Relaxed surfaces of IrPd2Te3 (Pnma)

Miller indices refer to the conventional cell with roughly a = 5.6 Å, b = 4.1 Å, c = 21.4 Å. A slab's termination, or an adsorbate's site, needn't be the most stable one. Unless it was free, the lattice is the bulk crystal's, which may come from another functional.

A (001) slab (4 Ir, 8 Pd and 12 Te atoms), relaxed in RPBE with the first 12 atoms held:
24
Lattice="4.2046 0 0 0 5.7796 0 0 0 35.0693" pbc="T T F"
Te 1.051 1.191 5.969
Pd 3.153 2.863 7.125
Ir 3.153 5.77 7.216
Te 1.051 4.411 8.274
Te 3.153 1.281 9.524
Ir 1.051 0.012 10.74
Pd 1.051 2.908 10.691
Te 3.153 4.468 11.927
Te 1.051 1.393 13.136
Pd 3.153 2.897 14.338
Pd 3.153 0.007 14.478
Te 1.051 4.283 15.68
Te 3.153 1.586 16.906
Pd 1.051 0.031 18.14
Ir 1.051 2.92 18.082
Te 3.153 4.179 19.297
Te 1.051 1.624 20.525
Pd 3.153 0.019 21.726
Ir 3.153 2.906 21.736
Te 1.051 4.241 22.855
Te 3.153 1.533 24.207
Pd 1.051 0.042 25.275
Pd 1.051 2.947 25.375
Te 3.153 4.414 26.51

A (001) slab with H added as an adsorbate (1 H, 8 Ir, 16 Pd and 24 Te atoms), relaxed in RPBE with the first 24 atoms held:
49
Lattice="4.2046 5.7796 0 -4.2046 5.7796 0 0 0 35.0693" pbc="T T F"
Te -1.051 4.354 6.043
Te 3.153 4.354 6.043
Pd 1.051 2.885 7.184
Pd 1.051 8.664 7.184
Pd -3.153 5.766 7.272
Pd 1.051 5.766 7.272
Te -1.051 1.475 8.372
Te -1.051 7.255 8.372
Te 1.051 4.201 9.663
Te 1.051 9.98 9.663
Ir -1.051 2.877 10.85
Pd -1.051 5.761 10.899
Pd 3.153 5.761 10.899
Ir -1.051 8.657 10.85
Te 1.051 1.609 12.066
Te 1.051 7.388 12.066
Te -1.051 4.171 13.277
Te -1.051 9.95 13.277
Pd -3.153 5.798 14.444
Pd 1.051 5.798 14.444
Ir 1.051 2.902 14.493
Ir 1.051 8.682 14.493
Te -1.051 1.579 15.68
Te -1.051 7.358 15.68
Te 1.058 4.288 16.897
Te 1.044 10.068 16.897
Pd -1.051 5.786 18.099
Pd 3.153 5.792 18.138
Pd -1.051 2.9 18.211
Pd -1.051 8.669 18.234
Te -3.153 7.155 19.446
Te 1.051 7.155 19.446
Te -1.051 4.405 20.64
Te 3.153 4.381 20.65
Ir -3.126 5.703 21.807
Ir 1.023 5.703 21.807
Pd 0.946 2.819 21.947
Pd 1.157 8.599 21.947
Te 3.153 6.931 23.01
Te -1.051 6.984 23
Te -3.12 4.355 24.292
Te 1.017 4.355 24.292
Ir -1.051 5.742 25.328
Pd -1.051 2.754 25.439
Ir 3.153 5.641 25.465
Pd -1.051 8.567 25.524
Te -3.143 6.918 26.635
Te 1.041 6.918 26.635
H 3.153 4.504 26.655

A (001) slab with H added as an adsorbate (1 H, 8 Ir, 16 Pd and 24 Te atoms), relaxed in RPBE with the first 24 atoms held:
49
Lattice="4.2046 5.7796 0 -4.2046 5.7796 0 0 0 35.0693" pbc="T T F"
Te -3.153 6.97 5.969
Te 1.051 6.97 5.969
Pd -1.051 2.863 7.125
Pd -1.051 8.642 7.125
Ir -1.051 5.77 7.216
Ir 3.153 5.77 7.216
Te -3.153 4.411 8.274
Te 1.051 4.411 8.274
Te -1.051 7.061 9.524
Te 3.153 7.061 9.524
Pd 1.051 2.908 10.691
Ir -3.153 5.792 10.74
Ir 1.051 5.792 10.74
Pd 1.051 8.688 10.691
Te -1.051 4.468 11.927
Te 3.153 4.468 11.927
Te -3.153 7.173 13.136
Te 1.051 7.173 13.136
Pd -1.051 2.897 14.338
Pd -1.051 8.677 14.338
Pd -1.051 5.787 14.478
Pd 3.153 5.787 14.478
Te 1.051 4.283 15.68
Te 1.051 10.063 15.68
Te -1.045 1.573 16.908
Te -1.057 7.352 16.908
Ir 1.051 2.908 18.093
Pd 1.051 5.797 18.132
Ir 1.051 8.678 18.082
Pd -3.153 5.793 18.15
Te -1.055 4.165 19.302
Te -1.047 9.944 19.302
Te 1.051 1.6 20.525
Te 1.051 7.366 20.512
Ir -1.087 2.864 21.739
Ir -1.016 8.644 21.739
Pd -0.994 5.752 21.776
Pd 3.097 5.752 21.776
Te 1.051 4.157 22.893
Te 1.051 10.004 22.869
Te -0.999 7.25 24.19
Te 3.101 7.25 24.19
Pd 1.051 5.701 25.307
Pd -3.153 5.777 25.448
Pd 1.051 8.697 25.362
Pd 1.051 2.819 25.479
H -3.153 7.17 26.464
Te -1.043 4.309 26.587
Te -1.059 10.089 26.587

A (001) slab with S added as an adsorbate (8 Ir, 16 Pd, 1 S and 24 Te atoms), relaxed in RPBE with the first 24 atoms held:
49
Lattice="4.2046 5.7796 0 -4.2046 5.7796 0 0 0 35.0693" pbc="T T F"
Te -1.051 4.354 6.043
Te 3.153 4.354 6.043
Pd 1.051 2.885 7.184
Pd 1.051 8.664 7.184
Pd -3.153 5.766 7.272
Pd 1.051 5.766 7.272
Te -1.051 1.475 8.372
Te -1.051 7.255 8.372
Te 1.051 4.201 9.663
Te 1.051 9.98 9.663
Ir -1.051 2.877 10.85
Pd -1.051 5.761 10.899
Pd 3.153 5.761 10.899
Ir -1.051 8.657 10.85
Te 1.051 1.609 12.066
Te 1.051 7.388 12.066
Te -1.051 4.171 13.277
Te -1.051 9.95 13.277
Pd -3.153 5.798 14.444
Pd 1.051 5.798 14.444
Ir 1.051 2.902 14.493
Ir 1.051 8.682 14.493
Te -1.051 1.579 15.68
Te -1.051 7.358 15.68
Te 1.057 4.304 16.882
Te 1.044 10.077 16.89
Pd -1.053 5.805 18.086
Pd 3.153 5.813 18.108
Pd -1.062 2.918 18.236
Pd -1.049 8.698 18.264
Te -3.149 7.202 19.409
Te 1.044 7.17 19.424
Te -1.059 4.459 20.642
Te 3.153 4.458 20.649
Ir -3.112 5.824 21.761
Ir 1.009 5.793 21.803
Pd 0.919 2.905 21.979
Pd 1.096 8.7 21.982
Te 3.124 7.049 23.017
Te -1.053 7.085 23.003
Te -3.2 4.566 24.226
Te 0.981 4.481 24.295
Ir -1.1 5.802 25.323
Pd -1.478 2.864 25.361
Ir 3.113 5.862 25.431
Pd -1.228 8.533 26.144
Te 0.914 6.997 26.722
Te -3.094 6.755 26.859
S 3.167 4.628 27.411

A (001) slab with S added as an adsorbate (8 Ir, 16 Pd, 1 S and 24 Te atoms), relaxed in RPBE with the first 24 atoms held:
49
Lattice="4.2046 5.7796 0 -4.2046 5.7796 0 0 0 35.0693" pbc="T T F"
Te -1.051 4.354 6.043
Te 3.153 4.354 6.043
Pd 1.051 2.885 7.184
Pd 1.051 8.664 7.184
Pd -3.153 5.766 7.272
Pd 1.051 5.766 7.272
Te -1.051 1.475 8.372
Te -1.051 7.255 8.372
Te 1.051 4.201 9.663
Te 1.051 9.98 9.663
Ir -1.051 2.877 10.85
Pd -1.051 5.761 10.899
Pd 3.153 5.761 10.899
Ir -1.051 8.657 10.85
Te 1.051 1.609 12.066
Te 1.051 7.388 12.066
Te -1.051 4.171 13.277
Te -1.051 9.95 13.277
Pd -3.153 5.798 14.444
Pd 1.051 5.798 14.444
Ir 1.051 2.902 14.493
Ir 1.051 8.682 14.493
Te -1.051 1.579 15.68
Te -1.051 7.358 15.68
Te 1.051 4.316 16.887
Te 1.051 10.095 16.902
Pd -1.054 5.846 18.138
Pd 3.157 5.846 18.138
Pd -1.06 2.958 18.211
Pd -1.042 8.737 18.211
Te 1.051 1.473 19.409
Te 1.051 7.206 19.432
Te -1.05 4.559 20.667
Te 3.153 4.559 20.667
Pd 1.051 2.862 21.749
Pd 1.051 8.638 21.729
Ir -3.153 5.839 21.876
Ir 1.051 5.804 21.957
Te -1.044 6.894 23.3
Te 3.146 6.894 23.3
Te 1.051 9.973 24.029
Te 1.051 4.135 24.113
Ir -1.057 5.134 25.365
Ir 3.159 5.134 25.365
Pd -1.701 2.344 25.795
Pd -0.402 8.124 25.795
Te 1.051 5.921 26.865
Te -3.153 5.672 26.976
S 1.051 9.01 27.509

A (001) slab (8 Ir, 16 Pd and 24 Te atoms), relaxed in RPBE with the first 24 atoms held:
48
Lattice="4.2046 5.7796 0 -4.2046 5.7796 0 0 0 35.0693" pbc="T T F"
Te -1.051 4.354 6.043
Te 3.153 4.354 6.043
Pd 1.051 2.885 7.184
Pd 1.051 8.664 7.184
Pd -3.153 5.766 7.272
Pd 1.051 5.766 7.272
Te -1.051 1.475 8.372
Te -1.051 7.255 8.372
Te 1.051 4.201 9.663
Te 1.051 9.98 9.663
Ir -1.051 2.877 10.85
Pd -1.051 5.761 10.899
Pd 3.153 5.761 10.899
Ir -1.051 8.657 10.85
Te 1.051 1.609 12.066
Te 1.051 7.388 12.066
Te -1.051 4.171 13.277
Te -1.051 9.95 13.277
Pd -3.153 5.798 14.444
Pd 1.051 5.798 14.444
Ir 1.051 2.902 14.493
Ir 1.051 8.682 14.493
Te -1.051 1.579 15.68
Te -1.051 7.358 15.68
Te 1.025 4.283 16.905
Te 1.024 10.062 16.905
Pd -1.094 5.784 18.119
Pd 3.11 5.784 18.123
Pd -1.088 2.888 18.218
Pd -1.089 8.668 18.221
Te -3.2 7.149 19.453
Te 1.005 7.151 19.453
Te -1.105 4.369 20.658
Te 3.099 4.367 20.66
Ir -3.211 5.701 21.809
Ir 0.992 5.703 21.807
Pd 1.005 2.821 21.927
Pd 1.018 8.599 21.926
Te -1.109 6.925 23.013
Te 3.096 6.923 23.013
Te 1.001 4.286 24.312
Te 1.003 10.065 24.31
Ir -1.106 5.659 25.336
Ir 3.098 5.658 25.337
Pd -1.051 2.745 25.454
Pd -1.057 8.526 25.455
Te -3.205 6.863 26.591
Te 0.999 6.863 26.591
